Relaxed surfaces of Ca2Sr3V3O13 (P-1)

Miller indices refer to the conventional cell with roughly a = 10.0 Å, b = 9.8 Å, c = 7.1 Å, alpha = 90.2°, beta = 87.8°, gamma = 120.8°. A slab's termination, or an adsorbate's site, needn't be the most stable one. Unless it was free, the lattice is the bulk crystal's, which may come from another functional.

A (001) slab (8 Ca, 52 O, 12 Sr and 12 V atoms), relaxed in r2SCAN+U with the first 48 atoms held:
84
Lattice="9.8215 0 0 -4.6086 8.696 0 0 0 29.6635" pbc="T T F"
O -0.98 2.998 9.556
O -1.507 7.294 9.688
Ca 5.263 2.671 9.965
Ca -0.244 5.258 10.074
O 6.526 0.634 10.352
O 6 4.93 10.484
O 5.258 7.923 10.645
O 1.706 1.518 10.873
O 1.097 6.761 11.297
Sr 8.799 1.435 11.472
O 3.662 3.471 11.487
Sr 3.694 6.07 11.598
V 1.392 8.386 11.692
O 0.801 3.879 11.802
V 2.125 2.8 11.898
Sr -2.252 8.065 11.932
V 6.688 4.725 12.032
O -1.581 5.488 12.027
O 6.659 3.021 12.248
O 4.617 0.436 12.364
O 2.763 8.376 12.728
O 5.66 5.547 13.113
O 2.353 2.107 13.428
Ca 4.751 2.384 13.59
Ca 0.171 5.16 13.573
O 2.57 5.437 13.735
O -0.737 1.997 14.05
O -2.448 7.865 14.434
O 0.306 7.109 14.799
O -1.736 4.523 14.915
O 6.504 2.056 15.136
V 8.057 2.819 15.131
Sr 2.567 8.175 15.23
V 2.798 4.744 15.264
O 4.122 3.665 15.36
V -1.077 7.854 15.47
Sr 1.229 1.474 15.565
O 1.261 4.074 15.676
Sr 5.946 6.11 15.691
O 3.826 0.784 15.866
O 3.217 6.026 16.29
O 4.878 8.317 16.517
O -1.077 2.614 16.679
O -1.603 6.91 16.811
Ca 5.167 2.287 17.088
Ca -0.34 4.874 17.197
O 6.43 0.25 17.475
O 5.903 4.546 17.607
O 2.577 5.66 6.553
Ca 0.312 5.272 6.725
O -0.397 2.885 6.889
O -2.467 8.32 7.405
O 0.317 7.422 7.561
O 6.791 2.317 7.909
O -1.752 5.007 7.885
V -1.639 3.276 8.002
V 2.96 5.086 8.105
O 4.222 3.995 8.208
Sr 2.486 8.523 8.157
V -1.038 8.224 8.318
Sr 1.332 1.846 8.471
O 1.409 4.438 8.617
Sr 6.029 6.551 8.67
O 3.911 1.097 8.829
O 3.403 6.433 9.077
O 9.545 0.056 9.435
O 5.2 7.489 17.728
O 1.522 1.111 18.084
O 1.013 6.448 18.334
Sr 8.716 0.994 18.493
O 3.514 3.107 18.545
Sr 3.593 5.7 18.692
V 1.353 8.017 18.845
O 0.7 3.547 18.955
Sr -2.17 7.716 19.007
V 1.964 2.458 19.056
V 6.563 4.268 19.16
O 6.675 2.536 19.277
O -1.867 5.227 19.253
O 4.607 0.122 19.603
O 2.783 7.921 19.758
O 5.321 4.658 20.274
Ca 4.612 2.272 20.438
O 2.348 1.883 20.609

A (001) slab with H added as an adsorbate (8 Ca, 1 H, 52 O, 12 Sr and 12 V atoms, net moment 1 μB), relaxed in r2SCAN+U with the first 25 atoms held:
85
Lattice="9.8215 0 0 -4.6086 8.696 0 0 0 29.6635" pbc="T T F"
O 2.577 5.66 6.554
Ca 0.312 5.272 6.726
O -0.397 2.885 6.89
O -2.467 8.32 7.406
O 0.317 7.422 7.562
O 6.791 2.317 7.91
O -1.752 5.007 7.886
V -1.639 3.276 8.003
V 2.96 5.086 8.107
O 4.222 3.995 8.209
Sr 2.486 8.523 8.158
V -1.038 8.224 8.319
Sr 1.332 1.846 8.472
O 1.409 4.438 8.618
Sr 6.029 6.551 8.671
O 3.911 1.097 8.83
O 3.403 6.433 9.078
O 9.545 0.056 9.436
O -0.98 2.998 9.557
O -1.507 7.294 9.689
Ca 5.263 2.671 9.966
Ca -0.244 5.258 10.075
O 6.526 0.634 10.353
O 6 4.93 10.485
O 5.258 7.923 10.647
O 1.671 1.536 10.89
O 1.1 6.771 11.274
Sr 8.795 1.444 11.469
O 3.652 3.466 11.49
Sr 3.677 6.056 11.568
V 1.393 8.39 11.696
O 0.792 3.895 11.847
V 2.11 2.808 11.92
Sr -2.219 8.095 11.937
V 6.695 4.716 12.029
O -1.595 5.523 12.032
O 6.69 3.005 12.2
O 4.635 0.464 12.372
O 2.773 8.355 12.712
O 5.617 5.453 13.121
O 2.359 2.099 13.439
Ca 4.777 2.465 13.527
Ca 0.151 5.189 13.601
O 2.556 5.432 13.759
O -0.745 1.924 14.066
O -2.459 7.854 14.457
O -1.784 4.467 14.795
O 0.296 7.191 14.758
O 6.479 2.025 15.108
V 8.038 2.787 15.103
Sr 2.592 8.131 15.2
V 2.777 4.722 15.285
O 4.056 3.586 15.362
V -1.107 7.81 15.507
Sr 1.231 1.487 15.608
O 1.222 4.109 15.724
Sr 5.955 6.009 15.702
O 3.68 0.689 16.109
O 3.268 5.988 16.298
O 4.902 8.275 16.499
O -1.092 2.635 16.663
O -1.597 6.75 16.786
Ca 5.158 2.274 17.071
O 6.414 0.204 17.407
Ca -0.326 4.811 17.369
O 5.939 4.496 17.621
O 5.232 7.479 17.728
O 1.375 1.197 18.12
O 1.064 6.376 18.343
Sr 8.644 0.978 18.454
O 3.362 3.128 18.594
Sr 3.656 5.682 18.718
V 1.344 7.982 18.795
Sr -2.231 7.794 18.881
O 6.511 2.375 19.216
V 1.842 2.477 19.156
O 0.523 3.541 19.206
V 6.505 4.14 19.251
O -1.77 5.288 19.405
O 4.569 0.043 19.542
O 2.76 7.923 19.728
H -1.036 4.921 19.918
Ca 4.547 2.183 20.44
O 5.262 4.495 20.404
O 2.283 1.767 20.629
